Relaxed structures: Pm-3m TaIr3(100) on P-6m2 WC(10-10)

5 cells of TaIr3(100) on 9 of WC(10-10), with [02-1] along [0001]; the film is strained by +0.3% and −2.2% in the plane and +0.8% along its normal. The learned potential PET-MAD placed the film on the substrate, for up to three pairs of terminations. DFT then relaxed up to 6 Å on each side of the interface, with the rest of the substrate held and the rest of the film rigid, and the same atoms of each slab alone.

The interface (45 C, 45 Ir, 15 Ta and 45 W atoms), relaxed in r2SCAN+rVV10:
150
Lattice="8.4986 0 0 0 8.7147 0 0 0 35.84" pbc="T T F"
W 2.83 0 6.764
W 5.663 0 6.764
W 8.496 0 6.764
W 2.83 2.904 6.764
W 5.663 2.904 6.764
W 8.496 2.904 6.764
W 2.83 5.809 6.764
W 5.663 5.809 6.764
W 8.496 5.809 6.764
C 1.413 1.452 7.491
C 4.246 1.452 7.491
C 7.079 1.452 7.491
C 1.413 4.357 7.491
C 4.246 4.357 7.491
C 7.079 4.357 7.491
C 1.413 7.262 7.491
C 4.246 7.262 7.491
C 7.079 7.262 7.491
W 2.831 1.452 9.195
W 5.664 1.452 9.195
W 8.497 1.452 9.195
W 2.831 4.357 9.195
W 5.664 4.357 9.195
W 8.497 4.357 9.195
W 2.831 7.262 9.195
W 5.664 7.262 9.195
W 8.497 7.262 9.195
C 1.411 0 10.051
C 4.244 0 10.051
C 7.077 0 10.051
C 1.411 2.905 10.051
C 4.244 2.905 10.051
C 7.077 2.905 10.051
C 1.411 5.81 10.051
C 4.244 5.81 10.051
C 7.077 5.81 10.051
W 0 0 11.725
W 2.833 0 11.725
W 5.666 0 11.725
W 0 2.905 11.725
W 2.833 2.905 11.725
W 5.666 2.905 11.725
W 0 5.81 11.725
W 2.833 5.81 11.725
W 5.666 5.81 11.725
C 1.416 1.452 12.564
C 4.249 1.452 12.564
C 7.082 1.452 12.564
C 1.416 4.357 12.564
C 4.249 4.357 12.564
C 7.082 4.357 12.564
C 1.416 7.262 12.564
C 4.249 7.262 12.564
C 7.082 7.262 12.564
W 0 1.44 14.236
W 5.663 1.446 14.23
W 2.83 1.455 14.233
W 0.001 4.354 14.234
W 2.831 4.37 14.237
W 5.666 4.363 14.23
W 5.665 7.262 14.248
W 0.001 7.255 14.253
W 2.829 7.269 14.255
C 1.415 2.905 15.048
C 4.254 2.913 15.042
C 7.074 2.896 15.043
C 4.244 0.004 15.088
C 1.423 5.816 15.117
C 4.255 5.826 15.077
C 7.085 5.806 15.087
C 1.407 8.708 15.113
C 7.073 8.698 15.074
W 0.006 2.904 16.701
W 2.823 2.905 16.7
W 5.664 2.903 16.717
W 2.835 0.035 16.783
W 5.676 0.032 16.77
W 2.849 5.813 16.768
W 5.651 5.777 16.769
W 8.488 5.774 16.782
W 8.481 8.713 16.762
C 4.213 1.498 17.392
C 7.08 1.452 17.444
C 7.11 4.311 17.391
C 4.247 4.354 17.436
C 1.37 1.502 17.58
C 1.456 4.306 17.582
C 7.093 7.172 17.626
C 4.224 7.356 17.627
C 1.405 7.261 17.888
Ir 1.403 2.907 19.272
Ta 5.654 7.262 19.327
Ta 0.66 0.341 19.439
Ir 6.546 1.2 19.363
Ta 3.995 1.922 19.41
Ta 7.309 3.893 19.408
Ir 4.751 4.617 19.358
Ta 2.138 5.475 19.443
Ir 8.237 6.542 19.372
Ir 3.072 7.993 19.381
Ir 4.79 0.248 21.307
Ir 2.259 1.152 21.319
Ir 8.214 2.057 21.31
Ir 5.65 2.909 21.321
Ir 3.086 3.757 21.308
Ir 0.545 4.659 21.321
Ir 6.511 5.566 21.306
Ir 3.949 6.345 21.327
Ir 7.351 8.184 21.327
Ir 1.4 7.264 21.362
Ta 0.542 0.298 23.322
Ir 6.494 1.173 23.283
Ta 3.952 2.034 23.321
Ir 1.401 2.906 23.282
Ta 7.347 3.779 23.322
Ir 4.807 4.641 23.282
Ta 2.26 5.514 23.323
Ir 8.195 6.394 23.292
Ta 5.649 7.264 23.329
Ir 3.104 8.133 23.292
Ir 4.8 0.292 25.247
Ir 2.25 1.164 25.243
Ir 8.2 2.035 25.247
Ir 5.65 2.907 25.243
Ir 3.101 3.778 25.247
Ir 0.55 4.65 25.243
Ir 6.5 5.521 25.247
Ir 3.95 6.393 25.243
Ir 1.401 7.264 25.247
Ir 7.349 8.136 25.243
Ir 6.5 1.162 27.227
Ir 1.4 2.905 27.227
Ir 4.8 4.648 27.227
Ir 8.199 6.391 27.227
Ir 3.1 8.133 27.227
Ta 0.551 0.293 27.262
Ta 3.95 2.036 27.262
Ta 7.35 3.779 27.262
Ta 2.25 5.521 27.262
Ta 5.65 7.264 27.262
Ir 4.803 0.29 29.076
Ir 2.253 1.162 29.07
Ir 8.202 2.033 29.076
Ir 5.653 2.905 29.07
Ir 3.103 3.776 29.076
Ir 0.554 4.648 29.07
Ir 6.502 5.519 29.076
Ir 3.953 6.391 29.07
Ir 1.403 7.262 29.076
Ir 7.353 8.134 29.07

The strained slab of Pm-3m TaIr3(100) alone (45 Ir and 15 Ta atoms), relaxed in r2SCAN+rVV10:
60
Lattice="8.4986 0 0 0 8.7147 0 0 0 23.04" pbc="T T F"
Ta 0.471 0.27 6.67
Ir 6.42 1.141 6.698
Ta 3.87 2.013 6.67
Ir 1.321 2.884 6.698
Ta 7.27 3.756 6.67
Ir 4.72 4.627 6.698
Ta 2.171 5.499 6.67
Ir 8.119 6.37 6.698
Ta 5.57 7.242 6.67
Ir 3.02 8.113 6.698
Ir 4.72 0.27 8.591
Ir 2.171 1.141 8.597
Ir 8.119 2.013 8.591
Ir 5.57 2.884 8.597
Ir 3.02 3.755 8.591
Ir 0.471 4.627 8.597
Ir 6.42 5.498 8.591
Ir 3.87 6.37 8.597
Ir 1.321 7.241 8.591
Ir 7.27 8.113 8.597
Ta 0.471 0.27 10.584
Ir 6.42 1.141 10.564
Ta 3.87 2.013 10.584
Ir 1.321 2.884 10.564
Ta 7.269 3.755 10.584
Ir 4.72 4.627 10.564
Ta 2.17 5.498 10.584
Ir 8.12 6.37 10.564
Ta 5.57 7.241 10.584
Ir 3.02 8.113 10.564
Ir 4.72 0.27 12.516
Ir 2.17 1.141 12.511
Ir 8.12 2.013 12.516
Ir 5.569 2.884 12.511
Ir 3.021 3.755 12.516
Ir 0.47 4.627 12.511
Ir 6.42 5.498 12.516
Ir 3.87 6.37 12.511
Ir 1.321 7.241 12.516
Ir 7.269 8.113 12.511
Ta 0.471 0.27 14.531
Ir 6.419 1.139 14.495
Ta 3.87 2.013 14.531
Ir 1.32 2.882 14.495
Ta 7.269 3.756 14.531
Ir 4.72 4.625 14.495
Ta 2.17 5.499 14.531
Ir 8.119 6.368 14.495
Ta 5.57 7.242 14.531
Ir 3.02 8.111 14.495
Ir 4.723 0.268 16.345
Ir 2.173 1.14 16.338
Ir 8.122 2.011 16.345
Ir 5.573 2.883 16.338
Ir 3.023 3.754 16.345
Ir 0.474 4.626 16.338
Ir 6.422 5.497 16.345
Ir 3.873 6.369 16.338
Ir 1.323 7.24 16.345
Ir 7.272 8.112 16.338

The interface (45 C, 45 Ir, 15 Ta and 45 W atoms), relaxed in r2SCAN+rVV10:
150
Lattice="8.4986 0 0 0 8.7147 0 0 0 35.84" pbc="T T F"
W 2.83 0 6.758
W 5.663 0 6.758
W 8.496 0 6.758
W 2.83 2.904 6.758
W 5.663 2.904 6.758
W 8.496 2.904 6.758
W 2.83 5.809 6.758
W 5.663 5.809 6.758
W 8.496 5.809 6.758
C 1.413 1.452 7.484
C 4.246 1.452 7.484
C 7.079 1.452 7.484
C 1.413 4.357 7.484
C 4.246 4.357 7.484
C 7.079 4.357 7.484
C 1.413 7.262 7.484
C 4.246 7.262 7.484
C 7.079 7.262 7.484
W 2.831 1.452 9.189
W 5.664 1.452 9.189
W 8.497 1.452 9.189
W 2.831 4.357 9.189
W 5.664 4.357 9.189
W 8.497 4.357 9.189
W 2.831 7.262 9.189
W 5.664 7.262 9.189
W 8.497 7.262 9.189
C 1.411 0 10.045
C 4.244 0 10.045
C 7.077 0 10.045
C 1.411 2.905 10.045
C 4.244 2.905 10.045
C 7.077 2.905 10.045
C 1.411 5.81 10.045
C 4.244 5.81 10.045
C 7.077 5.81 10.045
W 0 0 11.719
W 2.833 0 11.719
W 5.666 0 11.719
W 0 2.905 11.719
W 2.833 2.905 11.719
W 5.666 2.905 11.719
W 0 5.81 11.719
W 2.833 5.81 11.719
W 5.666 5.81 11.719
C 1.416 1.452 12.558
C 4.249 1.452 12.558
C 7.082 1.452 12.558
C 1.416 4.357 12.558
C 4.249 4.357 12.558
C 7.082 4.357 12.558
C 1.416 7.262 12.558
C 4.249 7.262 12.558
C 7.082 7.262 12.558
W 8.495 1.45 14.236
W 2.832 1.458 14.234
W 5.663 1.454 14.226
W 0 4.352 14.235
W 2.836 4.36 14.236
W 5.668 4.355 14.226
W 0 7.258 14.24
W 2.833 7.266 14.24
W 5.666 7.262 14.236
C 1.409 0.001 15.079
C 4.248 0.007 15.084
C 1.416 2.905 15.073
C 4.258 2.911 15.057
C 7.073 2.899 15.057
C 1.424 5.809 15.08
C 4.257 5.821 15.075
C 7.084 5.803 15.085
C 7.074 8.704 15.075
W 5.67 0.014 16.746
W 2.839 2.904 16.731
W 8.491 2.906 16.731
W 5.661 5.795 16.745
W 2.834 0.021 16.76
W 8.492 0.003 16.75
W 5.665 2.905 16.75
W 2.839 5.806 16.75
W 8.497 5.789 16.762
C 7.071 1.435 17.432
C 4.224 1.472 17.434
C 7.107 4.337 17.434
C 4.26 4.374 17.431
C 1.418 7.263 17.485
C 1.375 1.472 17.584
C 1.456 4.337 17.585
C 7.08 7.226 17.61
C 4.25 7.298 17.609
Ir 1.413 2.902 19.24
Ir 5.663 7.262 19.196
Ir 0.62 0.319 19.376
Ir 6.578 1.237 19.372
Ir 4.012 1.95 19.381
Ir 7.312 3.856 19.381
Ir 4.746 4.57 19.372
Ir 2.204 5.486 19.375
Ir 8.184 6.472 19.357
Ir 3.139 8.046 19.353
Ta 4.802 0.247 21.221
Ta 8.247 2.033 21.214
Ta 3.077 3.774 21.213
Ta 6.521 5.559 21.221
Ta 1.412 7.26 21.223
Ir 2.297 1.167 21.284
Ir 5.662 2.903 21.29
Ir 0.528 4.638 21.285
Ir 3.965 6.333 21.28
Ir 7.358 8.188 21.28
Ir 0.565 0.293 23.248
Ir 2.259 5.512 23.248
Ir 8.207 6.393 23.247
Ir 3.116 8.127 23.247
Ir 6.514 1.165 23.255
Ir 3.967 2.029 23.254
Ir 1.412 2.903 23.261
Ir 7.356 3.776 23.254
Ir 4.809 4.64 23.255
Ir 5.662 7.26 23.258
Ta 4.812 0.29 25.159
Ir 2.261 1.159 25.202
Ta 8.212 2.033 25.159
Ir 5.661 2.901 25.202
Ta 3.113 3.776 25.159
Ir 0.562 4.644 25.202
Ta 6.512 5.518 25.159
Ir 3.961 6.387 25.202
Ta 1.413 7.261 25.159
Ir 7.361 8.13 25.202
Ir 0.564 0.286 27.172
Ir 6.512 1.161 27.168
Ir 3.963 2.029 27.172
Ir 1.413 2.903 27.168
Ir 7.362 3.772 27.172
Ir 4.812 4.646 27.168
Ir 2.263 5.515 27.172
Ir 8.211 6.389 27.168
Ir 5.663 7.258 27.172
Ir 3.112 8.132 27.168
Ta 4.815 0.289 29.079
Ir 2.262 1.158 29.072
Ta 8.214 2.032 29.079
Ir 5.662 2.901 29.072
Ta 3.115 3.775 29.079
Ir 0.562 4.644 29.072
Ta 6.515 5.518 29.079
Ir 3.962 6.387 29.072
Ta 1.416 7.261 29.079
Ir 7.361 8.13 29.072

The strained slab of Pm-3m TaIr3(100) alone (45 Ir and 15 Ta atoms), relaxed in r2SCAN+rVV10:
60
Lattice="8.4986 0 0 0 8.7147 0 0 0 23.04" pbc="T T F"
Ir 0.554 0.286 6.686
Ir 6.503 1.157 6.69
Ir 3.954 2.029 6.686
Ir 1.404 2.9 6.69
Ir 7.353 3.772 6.686
Ir 4.804 4.643 6.69
Ir 2.254 5.514 6.686
Ir 8.203 6.386 6.69
Ir 5.654 7.257 6.686
Ir 3.104 8.129 6.69
Ta 4.804 0.286 8.456
Ta 8.203 2.029 8.456
Ta 3.104 3.772 8.456
Ta 6.504 5.515 8.456
Ta 1.404 7.258 8.456
Ir 2.254 1.157 8.566
Ir 5.654 2.9 8.566
Ir 0.555 4.643 8.566
Ir 3.954 6.386 8.566
Ir 7.353 8.129 8.566
Ir 0.555 0.286 10.513
Ir 6.504 1.157 10.514
Ir 3.954 2.029 10.514
Ir 1.405 2.9 10.514
Ir 7.353 3.772 10.513
Ir 4.804 4.643 10.514
Ir 2.254 5.514 10.513
Ir 8.204 6.386 10.514
Ir 5.654 7.257 10.513
Ir 3.104 8.129 10.514
Ta 4.805 0.287 12.428
Ta 8.204 2.03 12.428
Ta 3.105 3.773 12.428
Ta 6.504 5.516 12.428
Ta 1.405 7.259 12.428
Ir 2.254 1.156 12.471
Ir 5.653 2.899 12.471
Ir 0.554 4.642 12.471
Ir 3.953 6.385 12.471
Ir 7.353 8.128 12.471
Ir 0.556 0.284 14.441
Ir 6.504 1.158 14.437
Ir 3.955 2.027 14.441
Ir 1.405 2.901 14.437
Ir 7.355 3.77 14.441
Ir 4.804 4.644 14.437
Ir 2.255 5.513 14.441
Ir 8.204 6.387 14.437
Ir 5.655 7.256 14.441
Ir 3.104 8.13 14.437
Ta 4.807 0.287 16.348
Ir 2.255 1.155 16.341
Ta 8.207 2.03 16.348
Ir 5.654 2.898 16.341
Ta 3.107 3.773 16.348
Ir 0.555 4.641 16.341
Ta 6.507 5.516 16.348
Ir 3.954 6.384 16.341
Ta 1.408 7.259 16.348
Ir 7.354 8.127 16.341
